Relaxed structures: amorphous SiO2/HfO2 with an oxide layer of 75% V and 25% Ag

Each slab has the added oxide between SiO2 below and HfO2 above. Learned potentials melted, quenched and relaxed it. DFT then relaxed only its middle, for up to 12 steps.

A slab (Ag2Hf24O112Si24V6), relaxed in r2SCAN:
168
Lattice="10.5 0 0 0 10.5 0 0 0 30" pbc="T T F"
O 1.109 0.936 5.444
O 3.78 10.468 5.366
O 6.567 9.819 5.625
O 9.047 0.356 5.655
O 8.426 7.992 5.783
Si 2.573 0.771 6.125
Si 8.095 9.594 6.157
Si 10.237 1.318 6.279
O 10.096 2.97 6.29
O 6.473 6.124 6.282
Si 5.128 10.182 6.29
O 3.135 2.263 6.464
O 8.878 5.301 6.529
Si 7.968 6.648 6.639
O 5.051 3.951 6.809
O 5.435 1.147 6.972
O 4.681 8.892 7.175
Si 4.541 2.48 7.26
Si 9.962 4.317 7.252
Si 5.628 5.337 7.432
O 0.673 5.413 7.531
O 2.347 10.496 7.561
O 10.433 0.871 7.834
O 8.275 9.634 7.77
O 2.32 7.533 7.95
O 4.578 6.407 8.04
O 7.896 7.128 8.208
Si 3.906 7.888 8.189
Si 0.96 6.769 8.425
O 10.276 7.886 8.413
O 6.603 4.826 8.631
Si 1.273 0.52 8.665
O 9.624 3.639 8.699
Si 8.754 8.41 8.721
O 4.354 2.448 8.866
O 1.82 1.921 9.267
O 2.801 4.389 9.564
O 4.077 8.714 9.573
Si 3.068 2.801 9.769
O 1.156 6.345 9.996
O 1.01 10.064 9.972
Si 9.265 3.452 10.236
Si 6.801 5.099 10.231
O 8.46 8.825 10.213
O 8.542 2.05 10.594
O 8.321 4.709 10.631
Si 2.436 5.567 10.601
O 6.593 6.662 10.617
O 3.671 6.572 10.834
O 0.119 3.531 11.145
Si 3.868 8.16 11.068
O 5.848 4.267 11.277
O 3.265 2.571 11.358
Si 1.146 9.581 11.532
O 2.538 8.778 11.739
Si 8.819 8.929 11.77
O 10.416 8.506 11.904
O 5.185 8.416 11.975
Si 8.21 1.48 12.114
O 2.229 4.967 12.086
Si 6.367 7.295 12.097
O 8.727 10.437 12.238
O 6.703 1.611 12.511
O 1.063 0.234 12.649
Si 2.892 3.551 12.595
O 7.787 7.962 12.573
Si 0.062 3.321 12.757
Si 5.716 4.505 12.905
O 9.336 2.296 13.062
O 5.841 6.135 13.085
O 1.558 2.944 13.337
O 4.271 3.886 13.374
O 9.999 4.709 13.444
Ag 0.513 6.977 13.668
O 6.967 3.968 13.799
Ag 5.917 0.312 13.952
V 1.447 0.309 14.441
O 3.032 0.374 14.532
V 8.543 4.352 14.512
O 0.863 9.338 15.203
O 8.613 5.74 15.411
O 0.7 1.536 15.455
O 6.03 9.399 15.531
O 9.229 3.373 15.654
O 5.216 5.293 15.778
O 0.683 6.622 15.91
O 8.663 8.354 16.398
V 7.239 9.389 16.636
Hf 10.273 5.019 16.687
O 7.865 0.428 16.827
Hf 0.18 8.329 16.801
O 1.271 3.714 16.9
V 5.147 6.245 17.051
V 1.029 1.92 17.207
O 3.649 7.091 17.18
O 2.248 0.71 17.26
O 6.585 7.166 17.373
O 10.167 1.364 18.002
O 9.3 4.037 18.188
O 9.989 6.501 18.24
O 1.473 8.664 18.295
O 6.992 9.336 18.523
O 4.897 5.246 18.57
O 9.542 9.171 18.621
O 4.569 2.247 18.799
Hf 8.157 7.513 18.794
O 4.108 9.313 18.911
Hf 8.412 0.459 18.962
O 1.961 2.462 19.015
Hf 3.267 3.912 19
Hf 2.951 7.567 19.041
Hf 3.098 0.681 19.119
O 7.584 2.37 19.117
O 2.032 5.533 19.176
O 7.555 5.546 19.162
V 8.291 3.963 19.512
O 1.763 0.049 20.334
Hf 0.323 5.989 20.272
O 6.782 7.572 20.35
Hf 0.336 9.283 20.282
Hf 5.594 9.263 20.278
O 6.827 0.396 20.384
Hf 5.827 2.155 20.379
Hf 5.811 5.738 20.389
O 4.291 7.343 20.646
O 9.416 7.418 20.638
O 1.508 7.552 20.608
O 9.433 0.255 20.677
O 9.531 4.231 20.702
O 4.379 0.556 20.794
O 4.128 4.05 20.752
O 6.757 3.96 20.771
O 0.147 2.223 22.405
O 5.401 2.223 22.411
O 0.151 5.719 22.403
O 5.4 5.725 22.412
O 0.15 9.22 22.405
O 5.403 9.22 22.41
O 2.875 2.226 22.607
O 8.121 2.224 22.599
O 2.873 5.727 22.606
O 8.123 5.727 22.598
O 2.873 9.228 22.607
O 8.125 9.224 22.599
Hf 3.989 0.476 22.898
Hf 9.238 0.476 22.887
Hf 3.989 3.978 22.896
Hf 9.237 3.975 22.885
Hf 3.987 7.478 22.897
Hf 9.239 7.475 22.886
Hf 1.402 2.225 23.991
Hf 6.655 2.223 23.993
Hf 1.401 5.723 23.992
Hf 6.656 5.725 23.993
Hf 1.4 9.224 23.993
Hf 6.657 9.222 23.993
O 0.109 0.474 24.36
O 2.548 0.476 24.422
O 5.363 0.474 24.368
O 7.804 0.474 24.415
O 0.108 3.975 24.359
O 2.549 3.975 24.419
O 5.361 3.977 24.368
O 7.802 3.975 24.412
O 0.107 7.475 24.36
O 2.547 7.475 24.42
O 5.361 7.48 24.367
O 7.804 7.473 24.416

A slab (Ag2Hf24O112Si24V6), relaxed in r2SCAN:
168
Lattice="10.5 0 0 0 10.5 0 0 0 30" pbc="T T F"
O 2.121 7.28 5.44
O 0.8 4.905 5.456
O 3.674 9.359 5.745
O 4.831 1.484 5.849
O 0.813 2.128 5.801
O 10.127 7.461 5.811
O 3.021 3.514 5.917
Si 0.868 6.426 6.024
O 6.137 9.443 6.08
Si 1.425 3.586 6.204
O 0.05 10.174 6.214
Si 4.831 10.38 6.324
Si 3.241 7.932 6.412
Si 4.372 2.923 6.605
O 5.405 4.219 6.59
O 4.287 6.705 6.596
O 6.742 6.724 6.833
Si 9.913 8.779 6.764
Si 0.687 0.964 6.951
O 8.355 8.876 6.994
Si 6.857 8.357 7.076
Si 5.452 5.758 7.203
O 1.055 6.288 7.642
O 2.126 0.716 7.694
O 1.073 3.748 7.78
O 2.691 8.242 7.929
O 4.603 10.493 7.916
O 4.023 2.496 8.148
O 10.264 1.556 8.175
O 0.096 8.623 8.227
Si 3.498 0.993 8.546
Si 1.317 7.613 8.532
O 6.269 8.581 8.562
O 5.309 5.519 8.81
Si 0.381 2.865 8.934
O 9.288 3.152 9.517
O 6.588 3.469 9.831
Si 6.322 5.068 10.003
O 7.894 5.621 9.969
O 3.266 0.881 10.112
O 1.672 7.595 10.114
O 4.35 7.803 10.149
Si 5.795 8.53 10.068
O 1.215 3.12 10.3
Si 7.991 2.89 10.44
O 5.787 10.084 10.484
O 7.543 1.437 10.989
Si 3.004 7.895 11.027
O 10.327 5.268 11.078
O 6.821 7.855 11.078
Si 8.73 5.333 11.359
O 5.78 5.534 11.461
Si 3.502 0.421 11.641
Si 6.392 0.506 11.643
O 3.16 9.346 11.741
O 8.334 3.769 11.807
V 0.957 4.065 11.89
O 4.935 1.012 12.23
O 2.906 6.817 12.21
Si 6.541 6.777 12.297
O 2.61 3.583 12.456
O 8.107 6.24 12.542
O 2.344 0.988 12.597
O 7.225 10.287 12.848
O 0.382 2.749 12.897
O 0.995 5.319 13.215
Si 1.986 2.336 13.36
O 5.79 7.442 13.498
Si 2.138 6.416 13.566
O 9.269 8.467 14.037
Ag 8.889 3.11 14.103
O 1.356 7.703 14.197
V 8.226 9.862 14.223
O 5.894 4.856 14.402
Ag 4.858 9.138 14.358
O 3.202 5.835 14.614
O 9.271 0.595 14.714
O 2.151 2.186 14.915
Si 10.497 7.962 15.029
V 4.645 5.1 15.348
O 7.181 9.68 15.511
O 4.616 0.419 15.652
O 10.025 6.549 15.71
O 4.201 3.571 15.905
O 8.401 4.35 15.939
O 0.191 9.121 16.117
Hf 3.45 1.794 16.48
O 9.981 2.528 16.592
O 7.543 6.816 16.575
Hf 10.169 0.441 16.732
V 8.906 5.705 16.775
O 5.024 6.17 16.78
O 6.319 2.235 16.915
Hf 6.154 0.263 17.051
O 8.29 0.743 17.329
O 1.522 1.212 17.301
Si 6.173 7.072 17.413
Hf 8.097 2.816 17.554
O 5.856 8.642 17.741
O 0.109 4.982 17.902
Hf 0.88 3.059 18.037
O 4.072 0.732 18.153
O 2.848 3.574 18.203
O 8.165 4.888 18.331
O 9.389 7.322 18.269
O 10.13 10.114 18.871
O 6.405 6.689 19.006
O 6.535 0.111 19.103
O 9.707 2.592 19.152
O 6.924 2.984 19.421
V 9.702 8.463 19.423
O 3.016 8.898 19.553
Hf 10.143 5.582 19.77
O 2.878 6.218 19.816
Hf 3.136 0.562 19.901
O 1.652 2.156 19.919
Hf 6.729 4.904 19.94
Hf 6.195 8.728 19.883
Hf 3.094 3.881 20.165
O 8.181 8.553 20.239
O 0.304 7.456 20.291
Hf 10.228 1.118 20.441
O 4.327 2.167 20.436
Hf 6.334 1.444 20.549
V 3.2 7.625 20.623
O 1.147 4.671 20.673
O 4.885 4.744 20.741
O 8.441 5.201 20.845
O 8.299 0.791 20.942
O 4.862 7.535 20.879
O 4.927 10.237 20.853
O 1.296 10.397 20.882
O 3.049 3.493 22.437
O 6.546 3.495 22.439
O 10.048 3.489 22.441
O 3.048 8.741 22.453
O 6.547 8.742 22.453
O 10.047 8.738 22.451
O 3.049 0.767 22.64
O 6.551 0.767 22.642
O 10.049 0.762 22.645
O 3.048 6.019 22.637
O 6.553 6.019 22.642
O 10.05 6.017 22.638
Hf 1.299 4.904 22.923
Hf 4.799 4.907 22.923
Hf 8.301 4.905 22.926
Hf 1.3 10.153 22.936
Hf 4.799 10.154 22.936
Hf 8.298 10.152 22.938
Hf 3.05 2.243 24.022
Hf 6.55 2.243 24.023
Hf 10.05 2.238 24.025
Hf 3.049 7.486 24.032
Hf 6.551 7.488 24.034
Hf 10.051 7.485 24.032
O 1.302 3.533 24.393
O 4.795 3.535 24.393
O 8.295 3.532 24.395
O 1.299 8.78 24.408
O 4.798 8.78 24.408
O 8.294 8.779 24.409
O 1.3 1.095 24.454
O 4.8 1.096 24.453
O 8.3 1.094 24.458
O 1.299 6.339 24.453
O 4.799 6.34 24.452
O 8.305 6.339 24.456

A slab (Ag2Hf24O112Si24V6), relaxed in r2SCAN:
168
Lattice="10.5 0 0 0 10.5 0 0 0 30" pbc="T T F"
O 8.537 1.519 5.436
O 7.318 6.586 5.538
O 7.627 9.33 5.472
O 8.149 4.062 5.711
O 9.685 7.836 5.668
O 0.241 3.421 5.778
O 1.026 5.926 5.942
Si 9.214 2.897 6.095
O 5.529 4.662 6.083
Si 8.112 7.9 6.102
Si 7.677 0.293 6.166
O 2.837 4.144 6.33
Si 7.079 5.138 6.272
Si 0.442 7.311 6.521
O 6.146 0.677 6.6
Si 1.261 4.443 6.58
O 1.574 8.473 6.786
Si 4.309 4.074 7.008
O 4.557 2.524 7.321
O 8.451 0.153 7.584
O 9.367 2.627 7.693
O 7.882 7.853 7.723
Si 5.653 1.527 7.919
O 7.405 5.312 7.864
O 10.353 6.924 7.971
O 3.285 7.091 8.084
O 0.984 4.418 8.199
Si 2.449 8.462 8.17
O 4.376 4.827 8.443
Si 8.473 1.536 8.453
O 7.002 2.208 8.522
O 3.362 9.729 8.518
Si 7.291 6.694 8.712
O 5.745 7.101 8.86
Si 4.351 6.326 9.019
O 5.209 0.706 9.157
Si 0.194 7.318 9.54
O 1.481 8.289 9.463
Si 0.973 4.404 9.794
Si 4.053 10.371 9.814
O 8.95 1.307 10.004
O 7.816 6.548 10.205
O 0.456 5.878 10.274
O 10.465 3.284 10.393
O 2.411 4.04 10.388
O 9.653 8.186 10.437
O 3.109 0.913 10.591
O 4.045 6.04 10.603
O 4.831 9.341 10.777
O 0.639 0.6 11.142
Si 10.072 1.827 11.055
Si 8.335 7.699 11.264
Si 3.545 4.667 11.364
O 4.704 3.508 11.495
O 6.237 0.989 11.586
O 7.324 8.947 11.562
Si 2.095 0.812 11.846
Si 5.993 9.857 11.816
Ag 8.911 4.538 11.964
Si 5.559 2.338 12.28
O 8.631 6.775 12.531
O 9.817 2.275 12.637
O 1.893 2.174 12.694
O 2.817 5.122 12.747
O 2.751 10.222 12.846
O 6.806 3.179 12.949
O 4.554 1.666 13.338
O 5.311 9.678 13.28
O 0.465 6.406 13.433
Si 4.078 0.148 13.737
Si 0.639 2.421 13.736
O 5.748 5.567 13.735
Si 1.681 5.352 13.875
O 0.805 3.996 14.138
V 6.751 4.455 14.221
V 9.396 6.63 14.285
O 8.373 5.217 14.531
O 8.768 8.154 14.609
O 0.603 1.4 14.947
O 2.311 6.172 15.158
O 3.637 0.274 15.267
O 3.329 3.264 15.3
O 6.096 3.686 15.61
O 6.617 9.794 15.692
O 10.295 6.53 15.944
O 1.184 8.909 15.956
V 8.066 9.223 15.995
V 3.402 1.888 16.112
O 9.195 10.497 16.164
V 1.353 7.234 16.252
Hf 0.602 0.232 16.761
O 1.992 1.687 17.155
V 6.667 3.49 17.32
O 7.914 4.629 17.308
O 4.523 1.923 17.374
O 8.064 8.203 17.361
O 7.425 2.033 17.636
O 2.01 7.158 17.787
Ag 3.398 5.095 18.376
O 5.543 3.939 18.533
O 2.007 10.079 18.522
O 10.131 0.318 18.604
O 4.569 7.032 18.759
Hf 3.195 1.321 19.005
O 10.127 3.248 18.981
O 9.917 6.753 18.953
O 4.568 10.134 18.972
Hf 8.905 4.94 19.109
Hf 3.334 8.539 19.149
O 2.644 3.214 19.218
O 7.661 10.175 19.216
Hf 8.535 1.579 19.407
Hf 8.342 8.2 19.376
O 7.407 6.32 19.559
O 7.704 3.56 19.928
Hf 0.615 10.247 20.349
Hf 1.031 3.337 20.433
Hf 5.641 6.761 20.424
Hf 5.986 10.228 20.444
Hf 5.811 3.187 20.498
O 1.843 5.214 20.493
O 1.773 8.423 20.451
O 1.814 1.321 20.563
Hf 0.657 6.719 20.559
O 4.511 1.58 20.708
O 6.874 8.413 20.744
O 6.981 1.455 20.755
O 4.395 8.461 20.928
O 9.733 8.603 20.858
O 9.78 1.345 20.972
O 4.872 4.959 20.97
O 9.817 5.042 20.972
O 0.453 3.236 22.596
O 5.7 3.241 22.575
O 0.451 6.741 22.598
O 5.699 6.745 22.577
O 0.453 10.243 22.597
O 5.698 10.252 22.573
O 3.171 3.243 22.779
O 8.426 3.238 22.783
O 3.169 6.745 22.775
O 8.426 6.741 22.785
O 3.169 10.244 22.777
O 8.425 10.24 22.781
Hf 4.288 1.494 23.058
Hf 9.543 1.489 23.078
Hf 4.287 4.994 23.058
Hf 9.54 4.989 23.08
Hf 4.286 8.496 23.056
Hf 9.542 8.492 23.08
Hf 1.708 3.24 24.177
Hf 6.949 3.239 24.164
Hf 1.708 6.742 24.178
Hf 6.949 6.742 24.165
Hf 1.708 10.242 24.178
Hf 6.949 10.243 24.162
O 5.656 1.498 24.534
O 5.655 4.996 24.532
O 5.656 8.501 24.527
O 0.412 1.494 24.555
O 2.857 1.491 24.595
O 8.098 1.488 24.596
O 0.411 4.991 24.554
O 2.855 4.993 24.593
O 8.095 4.989 24.596
O 0.412 8.493 24.555
O 2.856 8.492 24.594
O 8.096 8.492 24.598

A slab (Ag2Hf24O112Si24V6), relaxed in r2SCAN:
168
Lattice="10.5 0 0 0 10.5 0 0 0 30" pbc="T T F"
O 0.289 7.352 5.46
O 8.168 8.371 5.459
O 7.539 0.433 5.619
O 5.524 9.154 5.59
O 8.546 5.795 5.668
O 2.95 8.216 5.665
O 7.878 3.098 5.994
Si 9.219 7.242 5.993
Si 7.068 9.426 6.06
O 3.415 0.221 6.321
Si 4.06 9.236 6.32
O 9.895 1.526 6.387
O 10.325 4.081 6.365
Si 1.636 7.568 6.387
Si 8.265 1.59 6.496
O 1.94 2.366 6.514
Si 8.732 4.411 6.487
Si 0.412 2.685 6.93
O 2.099 6.208 7.159
Si 2.875 1.327 7.365
O 9.375 7.399 7.611
O 1.203 8.597 7.576
O 7.112 9.356 7.692
O 4.313 8.902 7.871
O 4.19 2.051 8.01
O 8.316 4.594 8.031
O 7.849 1.303 8.074
O 9.588 9.929 8.324
O 6.411 6.755 8.36
Si 10.303 8.498 8.374
O 1.874 0.763 8.555
O 0.317 2.795 8.559
O 5.764 4.244 8.56
O 3.12 4.274 8.585
Si 2.657 5.803 8.634
Si 8.041 10.284 8.66
Si 6.988 5.241 8.788
Si 5.119 7.729 8.767
Si 4.426 3.384 8.913
O 3.954 6.67 9.09
Si 0.964 1.688 9.52
O 1.67 6.028 9.895
O 10.492 8.096 9.932
O 7.438 10.206 10.118
O 5.483 8.459 10.183
O 10.253 1.113 10.44
O 7.337 5.148 10.358
O 4.656 3.057 10.488
O 9.829 5.716 10.514
O 2.023 2.225 10.619
O 4.855 0.469 10.715
Si 6.017 9.836 10.82
Si 0.564 6.829 10.852
Si 8.683 4.879 11.22
O 9.115 3.327 11.384
Si 4.798 1.876 11.569
O 1.929 7.884 11.637
Si 9.771 1.922 11.783
Ag 3.933 6.981 11.837
Si 2.036 1.569 12.11
O 1.949 10.459 12.139
O 6.189 1.922 12.411
O 6.488 9.835 12.366
O 8.685 0.977 12.477
O 0.113 6.634 12.52
O 3.533 1.952 12.617
O 5.892 6.757 12.65
O 0.612 2.087 12.748
O 8.189 5.295 12.755
Si 1.835 9.005 12.816
Si 7.16 0.72 12.932
V 7.211 6.499 13.536
O 8.374 7.858 13.452
O 0.342 8.934 13.586
Si 9.969 7.53 13.67
O 2.938 8.866 13.994
O 7.337 0.518 14.505
O 6.457 3.302 14.822
O 5.716 8.704 14.951
Ag 9.986 10.399 15.044
O 6.799 5.944 15.153
O 10.011 6.935 15.187
V 4.019 8.311 15.369
O 3.907 6.734 15.465
O 9.349 1.782 15.768
V 6.551 10.063 15.756
V 6.443 4.38 15.961
O 5.53 0.576 16.423
O 4.963 4.202 16.826
V 10.291 7.225 16.937
O 3.928 8.988 16.93
O 7.762 9.498 16.859
V 9.354 2.838 16.982
O 7.922 4.025 17.02
O 0.642 8.7 17.056
O 0.464 3.32 17.228
O 0.692 6.007 17.516
O 9.109 7.406 18.245
O 8.852 2.126 18.484
O 6.029 8.009 18.713
O 2.548 0.127 18.814
Hf 4.475 4.315 18.791
O 2.771 5.442 18.773
O 6.267 5.367 18.871
O 2.66 8.102 18.934
Hf 4.382 9.235 18.946
Hf 7.77 9.171 18.894
O 6.148 10.475 18.912
Hf 1.127 4.188 18.982
Hf 1.018 9.29 19.02
O 9.636 10.15 18.959
O 9.586 4.779 19.165
O 5.821 2.865 19.331
O 2.978 2.986 19.284
Hf 7.715 3.94 19.311
O 0.653 2.483 20.086
Hf 9.556 1.216 20.313
Hf 2.465 1.372 20.337
Hf 9.558 6.503 20.3
O 0.653 7.768 20.327
Hf 6.237 1.251 20.408
Hf 2.663 6.714 20.363
Hf 6.118 6.751 20.354
O 7.944 7.778 20.457
O 4.409 7.927 20.628
O 7.948 2.504 20.728
O 0.879 0.043 20.828
O 4.331 0.354 20.751
O 0.995 5.291 20.777
O 4.406 5.317 20.758
O 7.857 10.458 20.794
O 7.799 5.282 20.877
O 2.62 1.211 22.483
O 6.116 1.208 22.481
O 9.62 1.206 22.481
O 2.612 6.459 22.477
O 6.119 6.456 22.479
O 9.621 6.456 22.479
O 2.618 3.933 22.672
O 6.119 3.931 22.673
O 9.619 3.928 22.668
O 2.619 9.185 22.674
O 6.119 9.181 22.671
O 9.619 9.18 22.67
Hf 4.369 5.048 22.96
Hf 7.87 5.048 22.961
Hf 0.868 5.05 22.961
Hf 0.87 10.301 22.964
Hf 4.37 10.301 22.965
Hf 7.87 10.298 22.963
Hf 2.618 2.465 24.065
Hf 6.119 2.463 24.064
Hf 9.619 2.464 24.063
Hf 2.617 7.713 24.061
Hf 6.118 7.713 24.061
Hf 9.619 7.713 24.062
O 0.869 1.173 24.436
O 4.37 1.174 24.438
O 7.868 1.172 24.433
O 0.868 6.422 24.435
O 4.365 6.423 24.428
O 7.87 6.422 24.431
O 0.867 3.615 24.49
O 4.368 3.615 24.49
O 7.87 3.614 24.491
O 0.868 8.864 24.491
O 4.369 8.863 24.49
O 7.868 8.863 24.49

A slab (Ag2Hf24O112Si24V6), relaxed in r2SCAN:
168
Lattice="10.5 0 0 0 10.5 0 0 0 30" pbc="T T F"
O 8.62 4.161 5.377
O 0.747 5.16 5.534
O 5.714 4.137 5.569
O 2.702 7.331 5.662
O 5.277 7.773 5.848
O 3.892 2.138 5.996
Si 7.195 4.681 6.047
O 7.341 6.293 5.986
Si 10.064 4.243 6.196
O 3.81 9.864 6.174
O 3.202 4.806 6.285
Si 2.022 5.938 6.251
Si 4.367 3.67 6.419
Si 3.845 8.242 6.416
O 0.061 2.708 6.545
O 7.486 8.92 6.634
Si 6.628 7.547 6.702
O 9.301 0.423 6.815
Si 3.911 0.792 6.954
O 9.757 8.275 7.548
Si 8.727 9.537 7.466
O 7.202 4.192 7.585
O 9.688 4.899 7.647
O 1.394 6.51 7.634
Si 9.943 1.676 7.669
O 2.667 0.768 7.965
O 5.21 1.019 7.95
O 4.679 3.568 8.008
O 3.847 7.892 8.02
O 6.277 7.185 8.269
Si 0.535 7.675 8.354
Si 8.517 4.153 8.504
O 8.979 2.593 8.621
O 1.433 8.998 8.598
O 0.371 0.977 8.801
Si 5.148 2.332 8.937
O 8.257 10.079 8.916
Si 1.675 0.043 9.002
Si 4.896 7.31 9.127
O 4.326 5.923 9.711
O 6.476 2.616 9.818
O 2.265 4.148 9.791
O 0.018 7.134 9.793
O 8.332 4.948 9.868
O 3.986 2.122 10.075
O 4.985 8.404 10.316
Si 8.254 9.848 10.523
O 2.218 10.436 10.501
Si 3.096 5.355 10.555
Si 2.904 3.031 10.828
O 7.452 8.515 10.989
O 7.597 0.66 11.158
O 2.138 6.473 11.184
Si 0.512 6.635 11.244
O 9.722 9.745 11.197
Si 7.119 2.19 11.269
Si 8.778 4.704 11.406
O 10.332 5.189 11.566
Si 5.956 8.328 11.625
O 1.891 2.165 11.724
O 8.377 3.154 11.664
O 3.612 4.272 11.724
Si 2.233 0.565 11.987
O 5.58 6.866 12.249
O 7.933 5.749 12.291
O 6.025 2.155 12.441
O 0.244 7.719 12.422
Si 10.371 9.292 12.612
O 3.632 0.517 12.716
O 5.811 9.377 12.811
O 1.121 10.284 12.867
V 6.567 5.912 13.367
Hf 5.412 0.655 13.533
O 5.949 4.501 13.715
Ag 2.734 4.729 13.755
O 9.449 9.433 13.958
O 9.216 4.546 14.147
O 4.309 6.399 14.724
O 7.376 0.545 14.764
O 7.129 6.748 14.814
O 1.117 4.807 15.225
O 4.61 1.117 15.281
V 8.565 10.067 15.369
V 9.972 4.85 15.502
O 4.083 3.907 15.945
V 4.404 5.635 16.14
O 7.742 8.743 16.242
O 9.179 6.33 16.322
O 6.87 3.065 16.531
V 7.631 7.041 16.505
O 9.496 0.22 16.609
O 9.535 3.532 16.629
Hf 5.052 2.293 16.697
Ag 1.766 3.157 16.799
O 6.037 5.967 16.917
O 3.064 6.145 17.061
Si 8.171 3.222 17.424
O 6.229 0.671 17.544
O 3.974 1.871 18.383
O 7.6 7.194 18.35
O 8.518 2.016 18.462
O 1.093 1.635 18.647
O 7.853 4.338 18.609
O 4.667 4.344 18.783
O 1.34 4.385 18.759
O 1.06 9.619 18.803
Hf 9.878 0.442 18.932
Hf 2.933 5.557 19.022
O 4.637 6.882 19.004
O 4.625 9.835 18.976
O 7.947 9.9 18.985
V 6.316 0.178 19.103
Hf 6.293 5.71 19.122
Hf 2.728 0.415 19.195
O 6.266 1.671 20.044
O 9.8 7.188 20.101
Hf 1.036 3.082 20.249
O 2.481 7.093 20.193
Hf 4.523 2.965 20.263
Hf 8.255 3.122 20.32
Hf 8.105 8.207 20.259
Hf 0.888 8.284 20.35
Hf 4.584 8.296 20.36
O 9.851 1.768 20.484
O 2.795 1.793 20.625
O 6.358 4.22 20.746
O 6.487 7.008 20.665
O 9.786 9.674 20.738
O 2.938 4.326 20.769
O 9.817 4.263 20.775
O 6.277 9.526 20.778
O 2.838 9.576 20.784
O 1.076 3.16 22.424
O 4.575 3.166 22.421
O 8.083 3.16 22.423
O 1.08 8.41 22.431
O 4.579 8.414 22.429
O 8.088 8.409 22.432
O 1.075 0.438 22.627
O 4.577 0.44 22.621
O 8.08 0.436 22.625
O 1.078 5.688 22.624
O 4.579 5.692 22.616
O 8.08 5.689 22.621
Hf 2.829 4.578 22.905
Hf 6.328 4.579 22.904
Hf 9.829 4.575 22.909
Hf 2.826 9.826 22.914
Hf 6.327 9.827 22.913
Hf 9.829 9.824 22.918
Hf 1.076 1.915 24.011
Hf 4.576 1.915 24.005
Hf 8.077 1.913 24.009
Hf 1.079 7.161 24.016
Hf 4.58 7.162 24.011
Hf 8.082 7.16 24.015
O 2.827 0.77 24.436
O 6.325 0.769 24.434
O 9.825 0.767 24.439
O 2.826 3.21 24.38
O 6.325 3.209 24.375
O 9.827 3.209 24.385
O 2.832 6.015 24.433
O 6.329 6.016 24.432
O 9.828 6.014 24.437
O 2.828 8.458 24.387
O 6.33 8.458 24.385
O 9.832 8.456 24.394
